Relaxed point defects in SrRh6As4 (P-6m2)

Each is one defect in a periodic cell, named by the atoms that it adds and removes. Nearby atoms may have rearranged, and its site needn't be the most stable one. Unless it was free, the lattice is the bulk crystal's, which may come from another functional.

One interstitial H atom (As8HRh12Sr2), relaxed in LDA with the lattice free:
23
Lattice="-3.5733 -6.2075 0.0002 7.1934 -0.027 0.0015 -0.0009 0.0011 7.5373" pbc="T T T"
Rh 0.021 -5.828 0.009
Rh -1.377 -3.324 0.008
Rh 1.456 -3.304 0.008
As 3.61 -2.075 0.008
Sr 0.043 -0.064 0.007
Rh 3.63 -3.742 1.832
As -1.499 -5.024 1.871
As 1.559 -5.049 1.85
As 0.029 -2.383 1.912
Rh 5.026 -1.299 1.894
Rh 2.178 -1.257 2.032
Sr 3.514 -6.163 3.778
Rh 0.082 -5.789 3.777
Rh -1.343 -3.368 3.777
Rh 1.496 -3.406 3.777
As 3.736 -2.245 3.777
H 2.068 -0.752 3.775
Rh 2.177 -1.257 5.521
As 0.028 -2.382 5.641
As -1.499 -5.025 5.682
As 1.558 -5.048 5.704
Rh 3.631 -3.742 5.722
Rh 5.026 -1.297 5.662
